Relaxed structures from a DFT study of a Si dangling bond (backed by three N) near the interface of SiO2 on Si3N4 (model 2)

They can include metastable forms and reference structures, such as a clean host or a free molecule. Learned potentials proposed many of the starting structures, and made any amorphous part.

A periodic cell (H16N81O72Si94, charge -1), relaxed in r2SCAN:
263
Lattice="11.3 0 0 0 11.3 0 -0.2279 0.9257 25.4412" pbc="T T T"
Si 1.507 0.651 0.142
O 9.856 2.134 0.094
O 3.104 3.376 0.12
O 10.488 9.247 0.111
H 6.306 5.017 0.377
N 7.238 5.17 0.748
H 2.419 9.161 0.68
O 10.672 6.541 0.814
Si 8.707 1.285 0.903
N 2.092 5.816 0.861
H 7.637 8.999 0.938
O 2.901 0.926 0.972
N 0.315 0.146 1.237
H 2.601 6.64 1.167
N 6.973 8.29 1.205
N 7.336 2.343 1.349
Si 0.221 9.693 1.296
Si 3.086 2.468 1.474
N 1.824 9.091 1.497
N 9.586 4.226 1.555
Si 7.307 6.624 1.649
Si 7.881 3.949 1.795
H 5.662 0.432 1.913
N 1.564 3.001 2.212
Si 1.726 4.817 2.214
Si 10.184 5.745 2.169
Si 6.004 1.781 2.405
N 9.208 0.837 2.508
N 4.483 2.729 2.483
N 5.838 6.664 2.492
Si 5.867 8.353 2.53
N 8.727 6.513 2.739
Si 10.796 0.188 2.774
N 10.791 9.764 2.829
N 4.309 8.91 2.92
N 0.364 5.56 3.038
Si 2.671 9.311 3.008
H 5.355 6.03 3.099
H 2.598 0.378 3.29
H 10.145 9.122 3.258
N 7.487 4.261 3.487
N 2.758 4.889 3.575
N 2.812 10.856 3.824
Si 1.095 2.452 3.892
Si 3.791 3.525 3.938
Si 8.452 1.23 4.016
N 6.786 1.744 3.975
N 0.271 0.941 4.108
N 6.47 8.939 4.087
Si 8.165 5.679 4.169
N 1.951 8.274 4.179
H 0.994 8.584 4.34
Si 1.211 5.083 4.493
N 2.656 2.414 4.596
Si 4.811 8.804 4.601
Si 6.712 3.344 4.734
N 0.337 3.641 4.899
N 9.178 2.448 5.054
N 5.05 3.771 5.066
N 9.566 5.467 5.196
N 7.01 6.439 5.196
N 4.251 7.215 5.182
N 8.84 11.265 5.195
Si 7.313 8.139 5.327
Si 2.591 7.421 5.503
N 8.996 8.245 5.527
Si 3.341 11.148 5.459
Si 10.067 3.846 5.627
Si 0.41 0.271 5.788
N 1.763 5.912 5.811
N 4.252 9.792 5.85
N 11.195 9.907 5.926
Si 9.45 9.847 5.979
Si 5.539 6.714 6.145
N 4.268 1.12 6.211
N 1.965 0.507 6.342
Si 9.202 1.272 6.301
Si 2.832 2.037 6.252
N 7.356 3.812 6.279
Si 9.564 6.788 6.387
N 6.244 8.242 6.698
Si 4.855 3.871 6.829
N 10.762 1.171 6.921
N 11.017 7.215 7.15
N 2.068 8.035 7.056
Si 0.523 8.815 7.15
N 3.182 3.487 7.159
Si 5.321 9.592 7.233
N 5.461 5.472 7.302
Si 1.266 6.463 7.334
N 10.166 3.82 7.427
Si 7.205 5.181 7.392
N 8.787 10.037 7.546
N 6.134 11.075 7.489
N 8.197 1.446 7.647
Si 5.024 1.076 7.733
N 8.576 6.182 7.652
N 5.624 2.661 7.827
Si 7.297 2.857 7.752
Si 10.832 2.38 8.147
H 9.045 9.333 8.232
Si 7.686 11.17 8.151
N 1.131 2.647 8.63
Si 2.361 3.803 8.621
Si 9.277 4.856 8.602
N 0.134 9.522 8.613
H 11.16 10.494 8.59
N 1.827 5.488 8.67
N 4.591 9.392 8.723
N 7.707 4.149 8.766
H 4.143 8.489 8.94
N 4.257 0.817 9.291
H 7.69 11.047 9.572
N 10.36 1.914 9.827
N 10.087 5.268 10.034
N 3.719 7.281 10.046
Si 4.497 10.536 9.968
N 3.216 3.437 10.143
Si 2.227 6.417 10.065
Si 0.006 8.803 10.166
Si 0.717 2.172 10.25
H 4.615 6.872 10.28
N 1.384 7.846 10.407
Si 3.564 1.783 10.534
N 9.764 8.124 10.581
N 1.942 1.158 10.808
N 3.079 10.083 10.932
Si 9.605 6.55 11.098
Si 2.913 8.411 11.103
N 0.221 10.178 11.139
N 7.837 1.599 11.234
N 0.709 3.548 11.237
Si 8.002 8.673 11.154
N 5.743 10.76 11.159
Si 9.5 1.983 11.388
H 7.244 2.399 11.424
N 8.575 10.343 11.424
Si 2.286 3.994 11.527
Si 10.693 4.532 11.521
Si 1.698 10.955 11.541
N 2.274 5.639 11.594
O 8.07 6.163 11.656
Si 7.293 11.369 11.74
Si 10.111 10.589 11.996
N 4.398 1.639 12.125
N 9.537 3.497 12.206
N 10.432 0.958 12.409
O 4.659 5.335 12.424
N 10.727 6.052 12.364
Si 5.106 11.402 12.603
N 3.291 7.879 12.685
Si 3.303 6.197 12.834
O 2.649 3.405 12.98
O 7.041 3.868 13.013
N 8.16 8.224 13.08
Si 7.807 6.58 13.26
N 1.547 11.197 13.29
H 3.661 8.527 13.363
N 6.635 11.434 13.393
Si 3.896 2.557 13.521
Si 5.747 4.733 13.46
O 4.073 10.54 13.485
Si 8.595 3.893 13.563
N 10.295 10.113 13.64
Si -0.076 11.542 13.795
O 6.378 6.153 13.973
Si 10.399 6.282 14.073
N 8.875 5.484 14.158
Si 9.154 9.013 14.225
O 4.917 3.583 14.28
Si 2.882 11.281 14.308
O 2.907 5.793 14.36
O 3.41 1.492 14.631
O 8.809 2.786 14.751
O 10.097 7.752 14.752
O 0.324 5.691 14.963
Si 6.941 11.001 15.028
O 8.179 9.933 15.227
O 0.054 0.867 15.261
Si 1.826 5.566 15.535
O 5.616 10.322 15.71
O 2.879 10.537 15.743
O 7.155 1.085 15.9
Si 8.296 2.197 16.174
O 1.916 4.066 16.154
Si 4.256 10.142 16.54
O 2.181 6.652 16.692
Si 10.976 0.867 16.832
O 4.053 8.591 16.927
O 9.438 1.337 16.965
O 7.827 3.496 17.07
O 3.064 2.031 17.334
Si 1.809 3.035 17.386
O 9.015 5.957 17.413
O 0.499 2.101 17.458
O 10.676 8.087 17.543
O 0.072 10.715 17.493
Si 2.963 7.665 17.677
Si 7.902 4.87 17.94
O 4.33 11.055 17.876
O 6.41 5.547 18.065
Si 0.256 9.271 18.245
Si 10.11 6.766 18.305
O 1.806 8.677 18.328
Si 3.769 1.134 18.463
O 3.946 6.767 18.662
O 1.808 3.863 18.773
O 0.096 5.867 18.752
O 4.969 2.044 19.057
Si 5.263 5.938 19.17
O 8.475 4.551 19.423
O 2.718 0.82 19.679
Si 0.846 4.77 19.69
O 9.405 7.291 19.681
O 10.869 9.467 19.733
O 4.701 4.561 19.827
O 8.782 2.102 20.107
Si 4.958 3.058 20.317
O 10.934 3.854 20.314
Si 9.328 3.633 20.431
O 6.022 6.734 20.377
Si 9.878 8.514 20.628
O 1.889 5.43 20.747
O 6.445 11.744 20.78
Si 7.487 1.676 20.99
O 6.433 2.937 21
Si 2.942 1.147 21.252
O 3.741 2.586 21.318
O 8.532 9.181 21.252
O 8.91 3.997 21.945
O 10.778 7.956 21.858
O 3.978 11.34 21.862
O 1.526 1.107 22.049
Si 5.917 6.497 21.985
Si 2.663 6.028 22.06
Si 5.568 11.314 22.116
O 4.289 6.248 22.201
O 2.105 7.542 22.165
O 8.169 1.308 22.424
O 6.099 9.844 22.395
Si 7.524 9.1 22.54
O 6.635 5.187 22.575
O 1.121 9.923 22.553
O 6.887 7.61 22.717
Si 0.818 8.35 22.67
Si 0.794 11.396 23.112
Si 7.922 4.423 23.158
O 2.142 5.043 23.236
O 5.877 0.932 23.442
O 10.482 11.535 23.369
O 8.384 9.812 23.748
Si 7.34 1.566 23.796
O 7.245 3.163 23.935
O 8.885 5.186 24.209
O 0.595 7.992 24.216
Si 9.353 10.952 24.441
O 1.031 2.826 24.553
Si 1.558 4.373 24.579
O 1.507 11.612 24.564
N 0.148 5.263 25.059
N 8.247 12.197 25.117
Si 9.86 4.665 25.424
Si 0.428 6.943 25.405

A periodic cell (H16N81O72Si94, charge +1), relaxed in r2SCAN:
263
Lattice="11.3 0 0 0 11.3 0 -0.2279 0.9257 25.4412" pbc="T T T"
Si 1.516 0.649 0.133
O 9.866 2.132 0.096
O 3.11 3.382 0.111
O 10.481 9.249 0.112
H 6.32 5.017 0.355
N 7.243 5.168 0.748
H 2.426 9.152 0.668
O 10.68 6.547 0.818
Si 8.714 1.279 0.889
N 2.098 5.822 0.856
H 7.635 8.998 0.919
O 2.911 0.923 0.967
N 0.331 0.143 1.237
H 2.616 6.643 1.152
N 6.987 8.287 1.215
N 7.345 2.338 1.347
Si 0.228 9.689 1.283
Si 3.098 2.467 1.456
N 1.832 9.084 1.487
N 9.592 4.223 1.555
Si 7.319 6.62 1.645
Si 7.889 3.943 1.783
H 5.666 0.423 1.905
N 1.579 2.999 2.208
Si 1.735 4.817 2.201
Si 10.194 5.741 2.163
Si 6.012 1.773 2.388
N 9.215 0.826 2.502
N 4.494 2.726 2.473
N 5.869 6.658 2.519
Si 5.88 8.345 2.53
N 8.738 6.509 2.746
Si 10.805 0.178 2.759
N 10.805 9.753 2.828
N 4.321 8.904 2.918
N 0.371 5.551 3.039
Si 2.678 9.3 2.991
H 5.343 6.007 3.067
H 10.102 9.126 3.189
H 2.7 0.363 3.252
N 7.496 4.252 3.486
N 2.768 4.885 3.574
N 2.815 10.842 3.821
Si 1.112 2.439 3.87
Si 3.8 3.517 3.92
Si 8.457 1.221 3.998
N 6.792 1.731 3.969
N 0.276 0.934 4.102
N 6.474 8.919 4.106
Si 8.172 5.669 4.159
N 1.96 8.265 4.171
H 0.985 8.536 4.284
Si 1.222 5.073 4.48
N 2.671 2.398 4.583
Si 4.811 8.796 4.591
Si 6.713 3.329 4.713
N 0.358 3.625 4.896
N 9.188 2.436 5.053
N 5.055 3.757 5.062
N 9.575 5.456 5.201
N 7.028 6.406 5.24
N 4.255 7.209 5.186
N 8.842 11.257 5.194
Si 7.317 8.119 5.339
Si 3.346 11.133 5.449
Si 2.594 7.411 5.489
N 9.001 8.232 5.531
Si 10.088 3.831 5.595
Si 0.425 0.266 5.761
N 1.754 5.91 5.808
N 4.257 9.777 5.856
N 11.204 9.901 5.917
Si 9.462 9.837 5.95
Si 5.532 6.703 6.149
N 4.28 1.102 6.21
Si 2.845 2.025 6.23
N 1.974 0.498 6.342
Si 9.211 1.261 6.292
N 7.355 3.789 6.27
Si 9.581 6.782 6.375
N 6.257 8.219 6.725
Si 4.864 3.858 6.816
N 10.772 1.148 6.921
N 2.082 8.03 7.059
Si 0.545 8.819 7.125
N 3.189 3.472 7.154
N 11.019 7.227 7.178
Si 5.328 9.572 7.222
Si 7.211 5.181 7.333
N 5.46 5.457 7.308
Si 1.272 6.465 7.325
N 10.184 3.803 7.415
N 8.816 10.026 7.536
N 6.145 11.051 7.507
Si 5.04 1.06 7.72
N 8.209 1.434 7.656
Si 7.296 2.845 7.737
N 8.593 6.174 7.654
N 5.626 2.647 7.835
Si 10.849 2.363 8.124
Si 7.707 11.153 8.136
H 9.063 9.304 8.202
Si 9.272 4.817 8.542
H 11.129 10.519 8.518
N 1.133 2.656 8.644
Si 2.377 3.8 8.605
N 0.197 9.579 8.596
N 1.834 5.487 8.675
N 4.619 9.353 8.735
N 7.71 4.139 8.752
H 4.147 8.463 8.931
N 4.296 0.792 9.306
H 7.716 10.971 9.561
N 10.372 1.895 9.833
N 10.082 5.226 10.011
Si 4.505 10.507 9.96
N 3.229 3.431 10.143
Si 2.234 6.407 10.065
N 3.728 7.266 10.106
Si 0.119 8.894 10.129
Si 0.733 2.16 10.243
H 4.604 6.818 10.336
N 1.395 7.848 10.406
Si 3.596 1.772 10.523
N 9.866 8.151 10.613
N 1.968 1.159 10.809
Si 9.752 6.532 10.994
N 3.092 10.076 10.953
Si 2.916 8.407 11.135
N 7.855 1.479 11.247
N 0.251 10.202 11.184
N 5.762 10.631 11.184
H 7.199 2.252 11.276
N 0.712 3.504 11.284
Si 9.491 1.966 11.36
Si 2.3 3.975 11.523
Si 10.695 4.48 11.514
O 8.053 6.779 11.543
N 8.593 10.206 11.473
N 2.225 5.624 11.6
Si 1.742 10.982 11.577
Si 8.535 8.527 11.653
Si 7.287 11.262 11.768
Si 10.156 10.619 12.046
N 4.451 1.587 12.111
N 9.489 3.494 12.164
N 10.702 6.032 12.336
N 10.397 0.968 12.439
O 4.624 5.43 12.414
Si 5.112 11.331 12.619
N 3.192 7.884 12.735
O 7.035 4.075 12.827
Si 3.222 6.202 12.859
O 2.721 3.387 12.958
N 8.181 8.31 13.316
N 1.569 11.26 13.316
Si 5.712 4.804 13.411
Si 7.778 6.652 13.388
H 3.516 8.521 13.446
N 6.654 11.329 13.415
Si 3.966 2.536 13.496
Si 8.533 3.912 13.496
O 4.06 10.509 13.507
N 10.333 10.149 13.699
Si -0.042 11.61 13.835
O 6.333 6.236 13.978
N 8.862 5.525 14.072
Si 10.424 6.289 14.069
O 4.999 3.588 14.215
Si 2.91 11.303 14.346
O 2.882 5.749 14.375
Si 9.249 9.104 14.443
O 3.503 1.496 14.632
O 8.657 2.834 14.694
O 10.149 7.754 14.778
O 0.315 5.643 14.924
Si 6.929 11.006 15.094
O 0.061 0.951 15.281
O 8.236 10.001 15.377
Si 1.81 5.535 15.57
O 5.62 10.287 15.738
O 2.881 10.562 15.769
O 7.086 1.127 15.891
Si 8.225 2.248 16.165
O 1.873 4.038 16.171
Si 4.248 10.135 16.581
O 2.144 6.652 16.687
Si 10.935 0.903 16.856
O 9.391 1.379 16.893
O 4.018 8.581 16.915
O 7.787 3.55 17.042
O 3.001 1.987 17.335
Si 1.775 3.022 17.43
O 8.986 5.984 17.398
O 0.435 2.124 17.517
O 10.639 8.101 17.528
O 0.005 10.724 17.457
Si 2.925 7.667 17.69
O 4.337 11.059 17.895
Si 7.869 4.908 17.955
O 6.379 5.581 18.064
Si 0.214 9.287 18.243
Si 10.089 6.775 18.311
O 1.767 8.696 18.302
Si 3.747 1.134 18.482
O 0.081 5.872 18.727
O 3.908 6.778 18.666
O 1.803 3.877 18.789
O 4.936 2.075 19.036
Si 5.233 5.956 19.187
O 8.464 4.567 19.413
O 2.703 0.812 19.692
Si 0.827 4.788 19.699
O 9.391 7.3 19.682
O 10.834 9.486 19.721
O 4.673 4.575 19.822
O 8.756 2.116 20.092
Si 4.936 3.072 20.317
O 10.913 3.869 20.302
Si 9.309 3.641 20.43
O 6.001 6.75 20.383
Si 9.86 8.524 20.636
O 1.867 5.46 20.744
O 6.412 11.764 20.777
Si 7.464 1.688 20.985
O 6.417 2.957 20.983
Si 2.926 1.153 21.268
O 3.723 2.593 21.313
O 8.516 9.187 21.255
O 10.778 7.963 21.845
O 8.895 4.006 21.94
O 3.959 11.349 21.878
Si 5.905 6.506 21.996
O 1.506 1.123 22.052
Si 2.653 6.041 22.063
Si 5.551 11.325 22.123
O 4.278 6.25 22.202
O 2.105 7.557 22.168
O 8.154 1.319 22.414
O 6.089 9.856 22.394
Si 7.509 9.108 22.547
O 1.107 9.933 22.541
O 6.629 5.196 22.578
O 6.871 7.619 22.726
Si 0.814 8.361 22.667
Si 0.78 11.402 23.11
Si 7.915 4.431 23.162
O 2.131 5.045 23.226
O 5.867 0.943 23.446
O 10.47 11.541 23.369
Si 7.332 1.573 23.793
O 8.374 9.813 23.753
O 7.244 3.169 23.941
O 8.888 5.186 24.21
O 0.586 8 24.212
Si 9.346 10.952 24.438
O 1.037 2.828 24.553
Si 1.56 4.375 24.572
O 1.501 11.607 24.56
N 0.154 5.265 25.065
N 8.242 12.199 25.113
Si 9.867 4.663 25.419
Si 0.431 6.948 25.398

A periodic cell (H16N81O72Si94, net moment 1 μB), relaxed in r2SCAN:
263
Lattice="11.3 0 0 0 11.3 0 -0.2279 0.9257 25.4412" pbc="T T T"
Si 1.513 0.65 0.141
O 9.862 2.132 0.097
O 3.108 3.379 0.119
O 10.486 9.248 0.113
H 6.315 5.017 0.364
N 7.241 5.169 0.749
H 2.422 9.154 0.679
O 10.676 6.543 0.817
Si 8.71 1.282 0.897
N 2.095 5.819 0.861
H 7.633 9.001 0.93
O 2.906 0.925 0.973
N 0.323 0.145 1.24
H 2.61 6.641 1.161
N 6.978 8.289 1.211
N 7.34 2.34 1.349
Si 0.223 9.691 1.292
Si 3.092 2.467 1.468
N 1.826 9.086 1.496
N 9.59 4.224 1.557
Si 7.312 6.622 1.648
Si 7.885 3.946 1.79
H 5.664 0.428 1.91
N 1.571 3 2.213
Si 1.73 4.817 2.21
Si 10.189 5.742 2.167
Si 6.008 1.777 2.398
N 9.211 0.832 2.506
N 4.488 2.728 2.481
N 5.85 6.66 2.504
Si 5.87 8.348 2.531
N 8.732 6.511 2.743
Si 10.8 0.183 2.769
N 10.796 9.759 2.831
N 4.311 8.905 2.921
N 0.367 5.556 3.041
Si 2.672 9.306 3.003
H 5.351 6.018 3.087
H 10.12 9.125 3.225
H 2.666 0.372 3.269
N 7.49 4.256 3.488
N 2.762 4.887 3.577
N 2.811 10.849 3.826
Si 1.103 2.446 3.884
Si 3.795 3.521 3.932
Si 8.454 1.226 4.008
N 6.788 1.737 3.974
N 0.272 0.938 4.109
N 6.468 8.931 4.097
Si 8.167 5.673 4.164
N 1.953 8.274 4.183
H 0.988 8.568 4.324
Si 1.216 5.079 4.489
N 2.663 2.405 4.591
Si 4.807 8.8 4.599
Si 6.712 3.337 4.726
N 0.347 3.633 4.9
N 9.182 2.442 5.055
N 5.052 3.764 5.067
N 9.567 5.461 5.2
N 7.016 6.424 5.214
N 4.25 7.212 5.189
N 8.84 11.262 5.195
Si 7.313 8.129 5.331
Si 2.59 7.419 5.504
N 8.996 8.239 5.528
Si 3.341 11.139 5.458
Si 10.077 3.839 5.614
Si 0.416 0.268 5.779
N 1.757 5.912 5.812
N 4.251 9.783 5.858
N 11.197 9.904 5.929
Si 9.452 9.842 5.965
Si 5.536 6.707 6.147
N 4.273 1.111 6.212
Si 2.837 2.031 6.242
N 1.968 0.502 6.346
Si 9.205 1.267 6.297
N 7.354 3.8 6.278
Si 9.567 6.784 6.381
N 6.251 8.229 6.711
Si 4.859 3.864 6.825
N 10.764 1.16 6.924
N 2.068 8.033 7.066
Si 0.524 8.813 7.146
N 3.185 3.48 7.158
N 11.012 7.217 7.165
Si 5.325 9.579 7.229
N 5.46 5.464 7.308
Si 1.263 6.461 7.332
N 10.175 3.813 7.423
Si 7.207 5.178 7.37
N 8.794 10.03 7.54
N 6.137 11.063 7.497
Si 5.03 1.067 7.727
N 8.201 1.441 7.653
Si 7.296 2.851 7.749
N 8.581 6.179 7.655
N 5.624 2.653 7.835
Si 10.839 2.372 8.137
Si 7.693 11.163 8.141
H 9.061 9.325 8.218
N 1.133 2.646 8.636
Si 2.367 3.798 8.614
Si 9.278 4.84 8.577
N 0.136 9.536 8.615
H 11.132 10.499 8.567
N 1.82 5.482 8.674
N 4.62 9.361 8.736
N 7.71 4.144 8.762
H 4.146 8.47 8.938
N 4.274 0.798 9.297
H 7.695 11.006 9.565
N 10.365 1.906 9.831
N 10.093 5.257 10.021
Si 4.503 10.517 9.964
N 3.224 3.429 10.142
Si 2.207 6.406 10.068
N 3.698 7.273 10.065
Si 0.725 2.164 10.247
Si 0.028 8.837 10.16
H 4.58 6.837 10.3
N 1.36 7.838 10.417
Si 3.577 1.772 10.526
N 9.755 8.129 10.598
N 1.952 1.152 10.806
N 3.082 10.072 10.938
Si 9.632 6.523 11.065
Si 2.896 8.403 11.116
N 7.845 1.58 11.242
N 0.229 10.181 11.169
N 5.762 10.697 11.167
N 0.716 3.528 11.254
Si 9.504 1.995 11.378
H 7.237 2.377 11.395
Si 8.253 8.671 11.393
Si 2.298 3.979 11.525
Si 10.709 4.52 11.516
N 8.608 10.348 11.453
N 2.251 5.626 11.599
O 8.044 6.338 11.611
Si 1.718 10.963 11.558
Si 7.289 11.358 11.749
Si 10.149 10.642 12.034
N 4.422 1.609 12.115
N 9.524 3.513 12.188
N 10.718 6.054 12.348
N 10.447 0.995 12.427
O 4.645 5.371 12.418
Si 5.108 11.363 12.606
N 3.244 7.876 12.704
Si 3.267 6.194 12.846
O 7.044 3.942 12.947
O 2.683 3.387 12.969
N 8.182 8.263 13.13
Si 7.806 6.594 13.274
N 1.563 11.225 13.303
Si 5.738 4.764 13.438
H 3.592 8.521 13.395
N 6.641 11.401 13.397
Si 3.933 2.543 13.509
Si 8.58 3.904 13.543
O 4.07 10.514 13.49
N 10.309 10.163 13.68
Si -0.045 11.596 13.826
O 6.37 6.194 13.952
N 8.874 5.506 14.123
Si 10.411 6.29 14.066
O 4.952 3.587 14.251
Si 9.193 9.064 14.296
Si 2.902 11.284 14.325
O 2.898 5.767 14.367
O 3.466 1.485 14.63
O 8.768 2.805 14.731
O 10.105 7.762 14.744
O 0.323 5.69 14.947
Si 6.931 11.008 15.052
O 0.087 0.924 15.282
O 8.182 9.942 15.269
Si 1.82 5.556 15.553
O 5.612 10.32 15.719
O 2.88 10.543 15.754
O 7.139 1.103 15.891
Si 8.28 2.217 16.172
O 1.885 4.056 16.163
Si 4.253 10.141 16.561
O 2.175 6.653 16.691
Si 10.973 0.885 16.854
O 9.427 1.344 16.933
O 4.047 8.588 16.925
O 7.824 3.516 17.059
O 3.037 2.017 17.332
Si 1.795 3.035 17.412
O 9.011 5.967 17.405
O 0.472 2.116 17.506
O 10.67 8.092 17.534
O 0.057 10.718 17.478
Si 2.957 7.665 17.685
Si 7.898 4.885 17.949
O 4.331 11.061 17.885
O 6.406 5.557 18.067
Si 0.247 9.276 18.245
Si 10.108 6.77 18.308
O 1.798 8.684 18.319
Si 3.759 1.139 18.471
O 0.097 5.871 18.744
O 3.94 6.771 18.664
O 1.817 3.877 18.785
O 4.957 2.06 19.048
Si 5.259 5.944 19.179
O 8.482 4.558 19.42
O 2.711 0.823 19.685
Si 0.846 4.782 19.699
O 9.403 7.297 19.679
O 10.861 9.474 19.727
O 4.695 4.568 19.828
O 8.78 2.109 20.102
Si 4.954 3.065 20.319
O 10.934 3.862 20.314
Si 9.329 3.636 20.434
O 6.021 6.741 20.381
Si 9.877 8.518 20.631
O 1.886 5.448 20.75
O 6.438 11.753 20.776
Si 7.484 1.681 20.987
O 6.433 2.945 20.991
Si 2.94 1.151 21.26
O 3.74 2.589 21.319
O 8.533 9.184 21.254
O 10.786 7.956 21.85
O 8.909 4.001 21.945
O 3.975 11.343 21.863
Si 5.918 6.501 21.992
O 1.524 1.114 22.054
Si 2.665 6.037 22.066
Si 5.566 11.317 22.114
O 4.291 6.251 22.204
O 2.113 7.552 22.174
O 8.168 1.312 22.42
O 6.1 9.848 22.389
Si 7.523 9.104 22.542
O 1.116 9.928 22.549
O 6.637 5.19 22.577
O 6.888 7.613 22.722
Si 0.82 8.355 22.671
Si 0.791 11.399 23.113
Si 7.923 4.425 23.161
O 2.142 5.046 23.235
O 5.876 0.935 23.441
O 10.48 11.539 23.371
Si 7.339 1.568 23.794
O 8.383 9.814 23.75
O 7.247 3.164 23.938
O 8.889 5.185 24.212
O 0.59 7.995 24.215
Si 9.353 10.953 24.44
O 1.036 2.827 24.556
Si 1.561 4.374 24.578
O 1.507 11.609 24.565
N 0.152 5.263 25.064
N 8.246 12.197 25.116
Si 9.865 4.663 25.424
Si 0.43 6.945 25.403
